Relaxed surfaces of AlInPt6 (P4/mmm)

Miller indices refer to the conventional cell with roughly a = 3.9 Å, c = 7.9 Å. A slab's termination, or an adsorbate's site, needn't be the most stable one. Unless it was free, the lattice is the bulk crystal's, which may come from another functional.

A (112) slab (4 Al, 4 In and 24 Pt atoms), relaxed in RPBE:
32
Lattice="5.6697 0 0 0 9.8282 0 0 0 21.41" pbc="T T F"
In 0 3.285 6.965
Pt 1.445 0.728 7.254
Pt 4.225 0.728 7.254
Pt 2.835 3.3 7.295
Pt 1.414 5.863 7.343
Pt 4.256 5.863 7.343
Pt 0 8.194 7.266
Al 2.835 8.203 7.377
In 2.835 1.618 9.549
Pt 0 1.678 9.523
Al 0 6.56 9.53
Pt 1.409 8.91 9.549
Pt 4.261 8.91 9.549
Pt 1.405 4.166 9.569
Pt 4.265 4.166 9.569
Pt 2.835 6.524 9.626
Pt 0 4.956 11.784
Pt 1.43 7.314 11.841
Pt 4.239 7.314 11.841
In 0 0.033 11.861
Pt 1.426 2.569 11.861
Pt 4.243 2.569 11.861
Al 2.835 4.92 11.88
Pt 2.835 9.802 11.887
Al 0 3.276 14.033
Pt 2.835 3.286 14.144
Pt 1.421 5.617 14.067
Pt 4.249 5.617 14.067
Pt 0 8.18 14.115
Pt 1.39 0.923 14.156
Pt 4.279 0.923 14.156
In 2.835 8.195 14.445

A (112) slab with H added as an adsorbate (4 Al, 1 H, 4 In and 24 Pt atoms), relaxed in RPBE with the first 16 atoms held:
33
Lattice="5.6697 0 0 0 9.8282 0 0 0 21.41" pbc="T T F"
In 0 3.285 5.715
Pt 1.445 0.728 6.004
Pt 4.225 0.728 6.004
Pt 2.835 3.3 6.045
Pt 0 8.194 6.016
Pt 1.414 5.863 6.093
Pt 4.256 5.863 6.093
Al 2.835 8.203 6.127
In 2.835 1.618 8.299
Pt 0 1.678 8.273
Pt 1.405 4.166 8.319
Pt 4.265 4.166 8.319
Al 0 6.56 8.28
Pt 1.409 8.91 8.299
Pt 4.261 8.91 8.299
Pt 2.835 6.524 8.376
In 0 0.034 10.596
Pt 1.43 2.578 10.617
Pt 4.24 2.578 10.617
Pt 0 4.961 10.55
Pt 1.432 7.303 10.596
Pt 4.237 7.303 10.596
Pt 2.835 9.794 10.627
Al 2.835 4.917 10.672
Al 0 3.273 12.776
Pt 0 8.168 12.85
Pt 1.394 0.903 12.88
Pt 4.276 0.903 12.88
Pt 1.418 5.619 12.878
Pt 4.252 5.619 12.878
Pt 2.835 3.265 12.957
In 2.835 8.201 13.191
H 2.835 4.896 13.902

A (112) slab with H added as an adsorbate (4 Al, 1 H, 4 In and 24 Pt atoms), relaxed in RPBE with the first 16 atoms held:
33
Lattice="5.6697 0 0 0 9.8282 0 0 0 21.41" pbc="T T F"
In 0 3.285 5.715
Pt 1.445 0.728 6.004
Pt 4.225 0.728 6.004
Pt 2.835 3.3 6.045
Pt 0 8.194 6.016
Pt 1.414 5.863 6.093
Pt 4.256 5.863 6.093
Al 2.835 8.203 6.127
In 2.835 1.618 8.299
Pt 0 1.678 8.273
Pt 1.405 4.166 8.319
Pt 4.265 4.166 8.319
Al 0 6.56 8.28
Pt 1.409 8.91 8.299
Pt 4.261 8.91 8.299
Pt 2.835 6.524 8.376
Pt 0 4.944 10.532
In 5.669 0.023 10.648
Pt 1.42 2.551 10.611
Pt 4.247 2.553 10.614
Al 2.833 4.92 10.614
Pt 1.427 7.317 10.593
Pt 4.241 7.317 10.595
Pt 2.834 9.82 10.639
Al 5.669 3.257 12.788
Pt 1.414 5.605 12.799
Pt 4.253 5.601 12.798
Pt 2.829 3.273 12.863
Pt 0.001 8.164 12.93
Pt 1.398 0.914 12.977
Pt 4.268 0.917 12.977
In 2.834 8.172 13.177
H 5.665 0.014 13.846

A (112) slab with H added as an adsorbate (4 Al, 1 H, 4 In and 24 Pt atoms), relaxed in RPBE with the first 16 atoms held:
33
Lattice="5.6697 0 0 0 9.8282 0 0 0 21.41" pbc="T T F"
In 0 3.285 5.715
Pt 1.445 0.728 6.004
Pt 4.225 0.728 6.004
Pt 2.835 3.3 6.045
Pt 0 8.194 6.016
Pt 1.414 5.863 6.093
Pt 4.256 5.863 6.093
Al 2.835 8.203 6.127
In 2.835 1.618 8.299
Pt 0 1.678 8.273
Pt 1.405 4.166 8.319
Pt 4.265 4.166 8.319
Al 0 6.56 8.28
Pt 1.409 8.91 8.299
Pt 4.261 8.91 8.299
Pt 2.835 6.524 8.376
Pt 0.001 4.969 10.531
In 5.669 0.033 10.634
Pt 1.421 2.572 10.609
Pt 4.25 2.572 10.61
Al 2.835 4.946 10.614
Pt 1.418 7.344 10.601
Pt 4.251 7.344 10.602
Pt 2.833 9.824 10.637
Al 0 3.286 12.792
Pt 1.42 5.621 12.799
Pt 4.252 5.621 12.798
Pt 4.278 0.949 12.924
Pt 1.38 0.958 12.925
Pt 2.838 3.295 12.869
Pt 5.669 8.229 12.994
In 2.835 8.191 13.161
H 0.003 8.797 14.478
